Relaxed surfaces of ScInO3 (R-3)

Miller indices refer to the conventional cell with roughly a = 5.4 Å, c = 14.4 Å. A slab's termination, or an adsorbate's site, needn't be the most stable one. Unless it was free, the lattice is the bulk crystal's, which may come from another functional.

A (0001) slab (6 In, 18 O and 6 Sc atoms), relaxed in r2SCAN:
30
Lattice="5.4183 0 0 -2.7092 4.6924 0 0 0 28.6002" pbc="T T F"
In 0 0 8.145
O 3.444 0.079 8.306
O 1.055 1.671 8.306
O 3.628 2.943 8.306
Sc 0 3.128 9.211
Sc 2.709 1.564 9.611
O -0.845 1.704 10.633
O 1.656 3.109 10.633
O -0.811 4.572 10.633
In 0 0 11.593
In 0 3.128 12.213
O 3.793 0.025 13.132
O 0.834 1.395 13.132
O 3.5 3.272 13.132
Sc 2.709 1.564 13.97
Sc 0 0 14.63
O 1.875 0.169 15.468
O 4.334 1.539 15.468
O 1.919 2.984 15.468
In 0 3.128 16.387
In 2.709 1.564 17.008
O 0.811 1.685 17.967
O -1.656 3.148 17.967
O 0.845 4.553 17.967
Sc 0 0 18.989
Sc 0 3.128 19.389
O -0.735 1.485 20.294
O 1.79 3.313 20.294
O -1.055 4.586 20.294
In 2.709 1.564 20.455

A (01-12) slab (6 In, 18 O and 6 Sc atoms), relaxed in r2SCAN:
30
Lattice="5.4183 0 0 0 5.7316 0 0 0 25.1753" pbc="T T F"
O 4.605 3.667 7.508
O 3.61 0.826 7.592
Sc 5.275 1.796 7.909
In 2.822 4.614 7.891
O 1.123 0.18 8.527
O 1.64 2.984 8.573
Sc 2.689 1.406 9.433
In 0.038 4.333 9.456
O 4.591 2.179 9.811
O 3.51 5.099 9.924
O 1.919 1.198 11.361
O 0.851 4.092 11.412
In 0.002 2.023 11.754
Sc 2.712 4.926 11.778
O 4.322 0.422 12.618
O 3.805 3.358 12.557
In 2.707 1.757 13.421
Sc 5.415 4.586 13.397
O 0.79 2.582 13.814
O 1.858 5.419 13.764
O 4.617 4.413 15.251
O 3.537 1.602 15.364
Sc 0.02 2.374 15.742
In 2.671 5.179 15.719
O 1.069 0.797 16.603
O 1.586 3.6 16.648
Sc 2.852 1.984 17.266
In 5.305 4.898 17.285
O 4.518 2.954 17.583
O 3.522 0.113 17.667

A (10-14) slab (8 In, 24 O and 8 Sc atoms), relaxed in r2SCAN:
40
Lattice="5.4183 0 0 0 7.8873 0 0 0 26.2389" pbc="T T F"
O 4.376 6.264 7.584
O 3.406 3.395 8.246
O 1.92 7.514 8.322
Sc 2.88 5.554 8.495
In 2.777 1.415 8.744
Sc 0.058 7 8.954
In 5.295 3.246 9.146
O 4.76 1.105 9.325
O 0.91 5.025 9.351
O 3.829 6.108 10.237
O 1.585 2.243 10.281
O 0.789 7.272 11.148
O 4.579 3.3 11.184
Sc 0.014 1.245 11.442
In 0.018 5.239 11.509
Sc 2.694 2.903 11.924
In 2.722 6.85 11.886
O 3.542 0.896 12.194
O 1.936 4.779 12.295
O 1.094 1.942 13.049
O 4.324 5.946 13.19
O 3.482 3.109 13.944
O 1.876 6.991 14.045
Sc 2.725 4.984 14.315
In 2.696 1.037 14.353
In 5.4 2.648 14.73
Sc 5.404 6.643 14.797
O 4.629 0.615 15.091
O 0.84 4.588 15.055
O 1.589 1.779 16.002
O 3.833 5.644 15.958
O 4.508 2.863 16.887
O 0.659 6.782 16.914
In 0.123 4.641 17.092
Sc 5.36 0.887 17.285
In 2.641 6.472 17.495
Sc 2.539 2.334 17.744
O 3.498 0.374 17.917
O 2.013 4.493 17.993
O 1.042 1.623 18.655

A (10-17) slab (12 In, 36 O and 12 Sc atoms), relaxed in r2SCAN:
60
Lattice="5.4183 0 0 -2.7092 11.9559 0 0 0 27.0713" pbc="T T F"
O 1.625 8.827 7.627
O -0.878 10.157 7.93
In -0.028 11.853 8.527
Sc 0.111 8.43 8.679
Sc 2.687 9.97 8.715
O 1.965 11.92 8.691
O 0.65 6.341 8.949
O 1.744 1.485 9.318
O -1.838 8.197 9.674
O 4.58 2.804 9.897
In 2.536 6.454 9.874
In 0.026 4.616 9.954
O 1.068 9.499 10.205
Sc 0.038 0.9 10.402
O 2.019 4.453 10.572
Sc 2.764 2.501 10.747
O -1.837 10.902 10.713
O -1.155 5.784 11.238
O 3.613 0.658 11.461
In 2.746 9.009 11.614
In 0.034 10.678 11.671
O 1.847 7.034 11.827
O 1.106 1.908 12.035
O -0.777 8.748 12.542
Sc 2.704 5.123 12.617
Sc -0.029 6.844 12.634
O 3.492 3.238 12.701
O 1.64 10.069 13.089
O 0.802 4.936 13.382
In 2.694 1.335 13.538
In 0.015 2.962 13.534
O -0.802 11.317 13.689
O 3.779 6.184 13.982
O 4.635 1.06 14.37
Sc 0.029 9.409 14.437
O 0.777 7.505 14.53
Sc 2.714 11.13 14.454
O 1.603 2.389 15.036
O -1.847 9.219 15.244
In -0.034 5.576 15.401
In 2.672 7.244 15.457
O 4.515 3.639 15.61
O 1.155 10.469 15.833
Sc -0.055 1.796 16.325
O 1.837 5.351 16.358
O -2.019 11.8 16.499
Sc 2.671 3.397 16.67
O -1.068 6.754 16.866
In -0.026 11.637 17.117
O 3.547 1.493 17.174
In 2.883 9.8 17.197
O 1.838 8.057 17.397
O 0.965 2.812 17.753
O -0.65 9.912 18.122
O 3.453 4.333 18.38
Sc 2.731 6.283 18.356
Sc -0.111 7.823 18.392
In 0.028 4.4 18.544
O 0.878 6.097 19.141
O -1.625 7.426 19.444
